Relaxed structures from a DFT study of a Si vacancy near the interface of Si4O5N2 on Si(001)

They can include metastable forms and reference structures, such as a clean host or a free molecule. Learned potentials proposed many of the starting structures, and made any amorphous part.

A periodic cell (H12N44O108Si307, charge -2), relaxed in HSE06:
471
Lattice="11.5491 11.5491 0 -11.5491 11.5491 0 -0.5436 -0.5228 28.8671" pbc="T T T"
O -0.659 7.263 0.159
O -0.632 18.836 0.167
O 0.39 11.31 0.345
O -11.155 11.375 0.339
O -8.249 11.347 0.354
O 3.276 11.358 0.366
Si -1.244 11.406 0.539
Si 10.3 11.428 0.538
Si -2.25 3.833 0.58
Si -2.237 15.379 0.587
O 5.149 17.615 0.617
Si 2.205 3.671 0.704
Si -6.979 7.569 0.687
Si -6.608 11.295 0.651
Si 4.914 11.312 0.699
Si 2.194 15.127 0.664
O 5.275 6.298 0.829
Si 5.191 14.869 0.833
Si 4.507 7.722 0.904
Si -6.358 14.964 0.875
Si -2.091 7.441 1.009
Si -2.065 18.996 1.025
Si 2.275 19.158 1.065
Si -9.703 11.396 1.154
Si 1.828 11.363 1.195
Si 2.237 7.79 1.256
O -5.972 8.117 1.838
Si -1.971 13.335 1.84
Si 9.561 13.341 1.841
Si -1.987 9.565 1.977
Si 9.543 9.58 1.978
Si 5.473 16.803 2.046
Si 1.8 17.08 2.042
Si 1.816 5.63 2.104
Si -6.067 13.082 2.13
Si 5.484 13.067 2.149
Si 1.852 1.886 2.248
Si -2.161 5.511 2.239
Si 1.862 13.411 2.243
Si -6.089 16.882 2.168
Si -2.167 17.059 2.245
O 5.128 8.324 2.285
Si -6.012 9.695 2.319
Si 1.813 21.005 2.407
Si 5.361 9.931 2.59
Si 1.982 9.642 2.732
Si -3.962 13.278 3.272
Si 7.584 13.25 3.28
Si -0.184 1.872 3.425
Si -4.153 5.593 3.428
Si -3.921 9.649 3.403
Si 7.592 9.667 3.385
Si -0.171 13.399 3.423
Si -0.14 17.097 3.443
Si -0.146 5.577 3.46
Si -0.193 9.473 3.52
Si 3.651 17.034 3.521
Si -4.131 17.157 3.484
Si -0.218 21.005 3.53
Si 3.64 5.683 3.635
Si -7.843 13.297 3.649
Si 3.693 13.055 3.666
Si -7.86 9.548 3.762
Si 3.701 10.691 4.342
Si -4.044 7.601 4.712
Si 7.478 7.632 4.73
Si 7.494 15.179 4.739
Si -0.175 7.518 4.833
Si 3.677 7.776 4.829
Si -0.174 11.432 4.796
Si -3.949 11.484 4.823
Si 7.601 11.463 4.843
Si 11.377 11.451 4.789
Si -4.04 15.187 4.767
Si -0.197 19.04 4.82
Si -0.171 3.708 4.876
Si 3.699 3.719 4.928
Si 3.696 15.098 4.885
Si -0.161 15.235 4.868
Si 3.699 19.017 4.871
Si -7.891 11.449 5.053
Si 1.874 11.24 5.966
Si 5.521 11.317 5.984
Si -2.133 7.528 6.136
Si -2.149 19.082 6.138
Si -2.138 3.691 6.167
Si 1.751 3.668 6.248
Si -5.909 7.527 6.18
Si 1.773 7.505 6.187
Si 5.586 7.544 6.169
Si -5.876 11.414 6.22
Si -2.055 11.445 6.197
Si 9.497 11.443 6.195
Si -5.906 15.214 6.229
Si -2.12 15.235 6.176
Si 1.769 15.168 6.222
Si 5.628 15.165 6.2
Si 1.739 19.049 6.183
Si -9.866 11.419 6.251
Si 1.814 13.156 7.44
Si -2.126 5.621 7.538
Si -5.926 9.461 7.542
Si -2.099 9.474 7.504
Si 1.713 9.458 7.486
Si 5.625 9.49 7.49
Si 9.452 9.476 7.509
Si 5.591 13.186 7.47
Si 5.646 17.132 7.53
Si -5.893 17.177 7.544
Si -2.126 17.172 7.538
Si 1.718 21 7.524
Si 1.728 1.761 7.612
Si 1.745 5.614 7.576
Si -5.912 13.302 7.593
Si -2.076 13.326 7.578
Si 9.457 13.331 7.572
Si 1.755 17.127 7.559
Si 3.658 9.482 8.82
Si -4.019 5.604 8.93
Si -0.19 5.613 8.921
Si 3.705 5.619 8.903
Si -7.894 9.478 8.86
Si -4.005 9.473 8.899
Si -0.171 9.478 8.874
Si 7.525 9.483 8.879
Si -7.862 13.286 8.916
Si -3.999 13.295 8.942
Si -0.099 13.251 8.858
Si 3.693 13.253 8.853
Si 7.494 13.255 8.872
Si -4.012 17.164 8.943
Si -0.181 17.153 8.906
Si 3.703 17.155 8.898
Si -0.182 21.017 8.893
Si -0.183 1.765 8.956
Si -7.883 7.574 10.236
Si -0.165 7.58 10.248
Si 3.668 7.594 10.225
Si 3.667 11.355 10.248
Si -7.856 15.216 10.249
Si -0.131 15.18 10.22
Si 3.691 15.179 10.21
Si 7.509 15.182 10.223
Si -0.172 3.681 10.289
Si -4.015 7.561 10.263
Si 7.536 7.577 10.256
Si -11.718 11.371 10.302
Si -7.884 11.364 10.276
Si -4.018 11.373 10.311
Si -0.161 11.367 10.286
Si 7.526 11.371 10.296
Si -4.012 15.217 10.268
Si -0.163 19.113 10.255
Si -2.124 3.615 11.583
Si 1.779 3.649 11.623
Si -5.962 7.644 11.592
Si -2.078 7.593 11.604
Si 1.757 7.553 11.629
Si 5.587 7.651 11.585
Si 5.567 11.373 11.636
Si -5.94 15.221 11.615
Si -2.071 15.156 11.568
Si 1.787 15.182 11.598
Si 5.598 15.205 11.589
Si -2.08 19.142 11.604
Si 1.754 19.093 11.638
Si -9.781 11.365 11.677
Si -5.977 11.375 11.652
Si -2.078 11.381 11.661
Si 1.776 11.362 11.66
Si 9.456 11.379 11.663
Si -2.066 5.593 12.806
Si -6.007 5.669 12.812
Si 5.548 5.686 12.823
Si -2.043 17.135 12.796
Si 1.764 5.583 12.941
Si 1.766 17.113 12.932
Si -2.104 1.746 13.037
Si -9.797 13.295 13.045
Si -5.978 13.297 13.005
Si -2.092 13.295 13.035
Si 1.755 13.288 13.034
Si 5.567 13.291 12.993
Si -9.743 9.447 13.067
Si -5.928 9.509 13.097
Si -2.093 9.481 13.055
Si 1.808 9.451 13.061
Si 5.621 9.512 13.091
Si 9.454 9.479 13.057
Si -4.029 5.758 14.006
Si -4.012 17.302 13.999
Si -0.21 5.431 14.222
Si -0.202 16.977 14.224
Si 3.704 5.666 14.286
Si 3.704 17.204 14.279
Si -0.182 1.704 14.422
Si -0.147 9.41 14.383
Si -0.173 13.249 14.421
Si -4.057 13.266 14.363
Si 7.483 13.263 14.362
Si -7.871 13.354 14.421
Si 3.678 13.351 14.415
Si -0.15 20.958 14.387
Si -7.832 9.448 14.511
Si 3.718 9.45 14.508
Si -3.986 9.615 14.498
Si 7.561 9.612 14.497
Si -4.214 3.852 15.263
Si -4.211 15.403 15.264
Si -0.12 7.351 15.513
Si -0.119 18.897 15.515
Si -4.01 7.527 15.557
Si -4.003 19.071 15.553
Si 3.609 3.804 15.726
Si 3.61 15.348 15.725
Si -0.264 3.612 15.813
Si -7.802 7.454 15.845
Si -11.734 11.31 15.795
Si -0.182 11.308 15.794
Si -7.815 11.442 15.801
Si 3.734 11.442 15.8
Si -0.263 15.157 15.814
Si 3.748 7.462 15.85
Si -3.929 11.53 16.045
Si 7.618 11.527 16.044
Si -2.482 3.857 16.733
Si -2.483 15.403 16.737
Si -2.059 7.068 16.759
Si -5.925 15.989 16.768
Si 5.624 15.987 16.77
Si -2.06 18.613 16.762
Si -5.755 6.787 16.924
Si 5.797 6.788 16.921
Si 1.699 6.872 16.908
Si 1.7 18.414 16.905
Si 1.704 4.367 17.047
Si -9.802 11.736 17.006
Si 1.748 11.731 17.01
H -9.82 13.235 17.003
H 1.729 13.231 17.009
Si 1.704 15.911 17.046
Si -5.978 11.511 17.304
Si 5.572 11.51 17.302
N -2.259 5.42 17.412
N -2.263 16.966 17.418
Si -1.867 11.508 17.463
Si 9.678 11.51 17.464
O -3.254 2.751 17.755
O -3.257 14.297 17.758
O 1.398 7.834 18.216
O -6.2 10.119 18.205
O 5.354 10.12 18.208
O 1.401 19.374 18.215
O -5.515 15.495 18.316
O 6.037 15.495 18.319
N -1.791 7.633 18.398
O -2.07 10.229 18.441
O 9.475 10.23 18.442
N -5.911 12.893 18.426
N 5.64 12.895 18.42
N -1.798 19.18 18.401
O -1.314 1.109 18.535
O 1.978 3.711 18.539
O -5.244 6.977 18.48
O 6.307 6.979 18.478
O -1.311 12.654 18.536
O 1.976 15.262 18.541
Si -4.657 14.145 18.588
Si 6.896 14.144 18.585
Si -1.858 6.012 18.944
Si -1.867 17.559 18.95
Si -9.709 11.501 19.343
Si 1.842 11.501 19.349
Si -2.159 8.939 19.407
Si -2.165 20.489 19.408
O -0.43 5.455 19.468
Si -7.127 9.949 19.549
O -0.439 17.003 19.473
O -8.133 8.673 19.569
O 3.42 8.676 19.567
Si 4.426 9.952 19.551
N -7.996 11.451 19.612
N 3.556 11.454 19.61
Si 1.814 8.375 19.674
Si 1.81 19.92 19.672
Si -7.018 12.874 19.791
Si 4.534 12.878 19.786
N 1.04 1.491 19.938
Si -4.409 7.077 19.869
N 1.041 13.04 19.94
Si -4.416 18.629 19.872
Si -0.685 1.316 20.034
Si 1.914 3.045 20.019
N -3.748 8.68 20.004
N 7.798 8.68 20.01
N -10.363 9.989 20.031
N 1.192 9.991 20.046
Si -0.683 12.862 20.036
Si 1.914 14.595 20.02
N -3.066 5.943 20.127
O -4.158 13.873 20.094
O 7.402 13.863 20.088
N -3.075 17.494 20.136
N -8.078 14.074 20.571
N 3.473 14.076 20.569
O 1.357 7.107 20.668
O -1.168 9.029 20.742
O 1.348 18.657 20.67
O -1.17 20.577 20.741
Si 0.438 5.715 20.817
O -6.136 9.717 20.802
O 5.413 9.719 20.808
O -3.998 11.26 20.811
O 7.556 11.255 20.828
Si 0.429 17.263 20.821
O -1.401 2.481 20.913
H -5.416 6.858 20.91
H 6.123 6.863 20.911
O -0.924 11.537 20.917
O 10.616 11.535 20.906
O -1.408 14.03 20.903
O 1.315 4.304 20.959
O 1.311 15.853 20.961
Si -4.534 9.754 21.063
Si 7.014 9.75 21.075
Si -0.088 10.186 21.183
Si -4.512 12.747 21.226
Si 7.043 12.746 21.226
Si -0.09 21.737 21.169
N -6.19 12.721 21.34
N 5.364 12.723 21.331
Si -2.538 5.671 21.736
Si -2.552 17.218 21.745
N -0.801 5.905 22.033
N -0.813 17.449 22.037
H -8.647 12.068 22.091
H 2.904 12.065 22.083
Si -7.677 13.165 22.077
Si 3.876 13.16 22.071
O -2.906 4.171 22.211
O -2.911 15.714 22.216
Si -2.299 2.682 22.273
Si -2.301 14.225 22.266
O -3.571 13.223 22.447
O 7.979 13.23 22.449
O -3.476 6.707 22.556
O -4.237 9.28 22.593
O 7.309 9.27 22.604
O -3.497 18.245 22.573
O -10.987 10.369 22.655
O 0.55 10.352 22.679
Si -4.338 7.834 23.321
Si 7.205 7.833 23.346
O -5.927 7.465 23.371
O 5.612 7.487 23.425
O -1.406 2.461 23.591
O -7.607 13.602 23.648
O 3.958 13.587 23.641
O -1.397 13.99 23.573
H 1.241 4.763 23.746
Si -0.597 6.202 23.726
H 1.229 16.302 23.738
Si -0.608 17.741 23.729
O -0.749 7.783 24.087
O -0.769 19.323 24.082
Si -10.547 10.899 24.155
Si 1.009 10.89 24.174
H -4.482 4.398 24.336
N 0.845 5.495 24.319
O -8.33 8.111 24.348
N 0.84 17.036 24.313
O -1.922 5.578 24.443
O 3.224 8.127 24.412
O -9.054 11.52 24.383
O 2.507 11.504 24.375
H -4.489 15.949 24.363
O -1.929 17.119 24.455
O 0.023 0.55 24.59
O 0.04 12.101 24.61
Si -6.849 7.539 24.701
Si 4.699 7.546 24.764
N -3.738 7.776 24.922
Si -7.971 12.613 24.934
Si 3.584 12.602 24.926
N -3.74 19.323 24.947
Si -1.071 1.669 24.958
Si -1.069 13.216 24.952
N 0.869 21.048 25.125
N -4.451 4.98 25.16
N 0.885 9.504 25.169
N -4.452 16.53 25.187
Si -3.182 6.116 25.314
Si -3.18 17.663 25.336
O 4.597 6.047 25.406
O -6.948 6.051 25.369
Si -0.642 8.773 25.376
O -6.645 11.831 25.432
O 4.899 11.818 25.447
Si -0.654 20.321 25.363
O -1.769 9.921 25.473
O 9.774 9.924 25.473
Si -9.363 8.515 25.553
Si 2.192 8.512 25.623
O -2.339 12.47 25.622
O 9.206 12.473 25.624
N -6.188 8.645 25.84
N 5.361 8.613 25.936
O -0.513 2.756 26.003
Si 1.33 5.559 25.978
O -0.55 14.333 25.983
Si 1.337 17.111 25.968
Si 7.045 8.847 26.09
Si -4.507 8.854 26.052
N -4.288 10.577 26.057
N 7.255 10.567 26.069
O 3.037 13.534 26.125
Si -5.822 5.165 26.167
O -8.496 13.529 26.159
Si -5.817 16.72 26.198
O 1.8 18.639 26.215
O 1.79 7.078 26.26
Si -2.654 11.026 26.285
Si 8.887 11.028 26.284
O 2.463 4.477 26.374
O 2.472 16.038 26.381
O -0.668 7.912 26.733
O -8.606 9.395 26.662
Si -5.64 11.488 26.681
Si 5.907 11.487 26.699
O -0.662 19.465 26.725
O 2.95 9.33 26.772
N 5.094 15.249 26.794
N -6.453 15.254 26.819
N -2.692 6.176 26.933
N -0.018 5.252 27.005
Si -8.148 14.878 27.037
Si 3.4 14.863 27.022
N -0.008 16.809 27.002
N -2.683 17.721 26.954
Si -7.116 9.123 27.196
Si 4.455 9.124 27.302
O -5.121 12.871 27.341
O 6.475 12.882 27.295
Si -0.397 3.613 27.367
O -5.26 6.055 27.411
Si -1.105 6.509 27.43
Si -0.396 15.167 27.355
O -5.256 17.605 27.445
Si -1.093 18.065 27.435
O -4.102 8.391 27.557
O 7.482 8.392 27.587
N -6.471 10.557 27.9
N 5.08 10.592 27.941
O -2.323 11.026 27.869
O 9.229 11.03 27.868
Si 6.067 14.328 27.942
Si -3.928 6.806 27.951
Si -5.484 14.337 27.97
Si -3.917 18.353 27.978
O -7.203 7.914 28.24
O 0.736 14.405 28.195
O 0.73 2.896 28.256
O -1.686 3.563 28.299
O -1.655 15.141 28.331
O -4.128 3.453 28.508
O 4.454 8.036 28.481
O -4.101 14.981 28.492
H 1.222 18.851 28.567
N 3.188 14.573 28.732
H 1.07 7.614 28.829
N -8.355 14.656 28.759
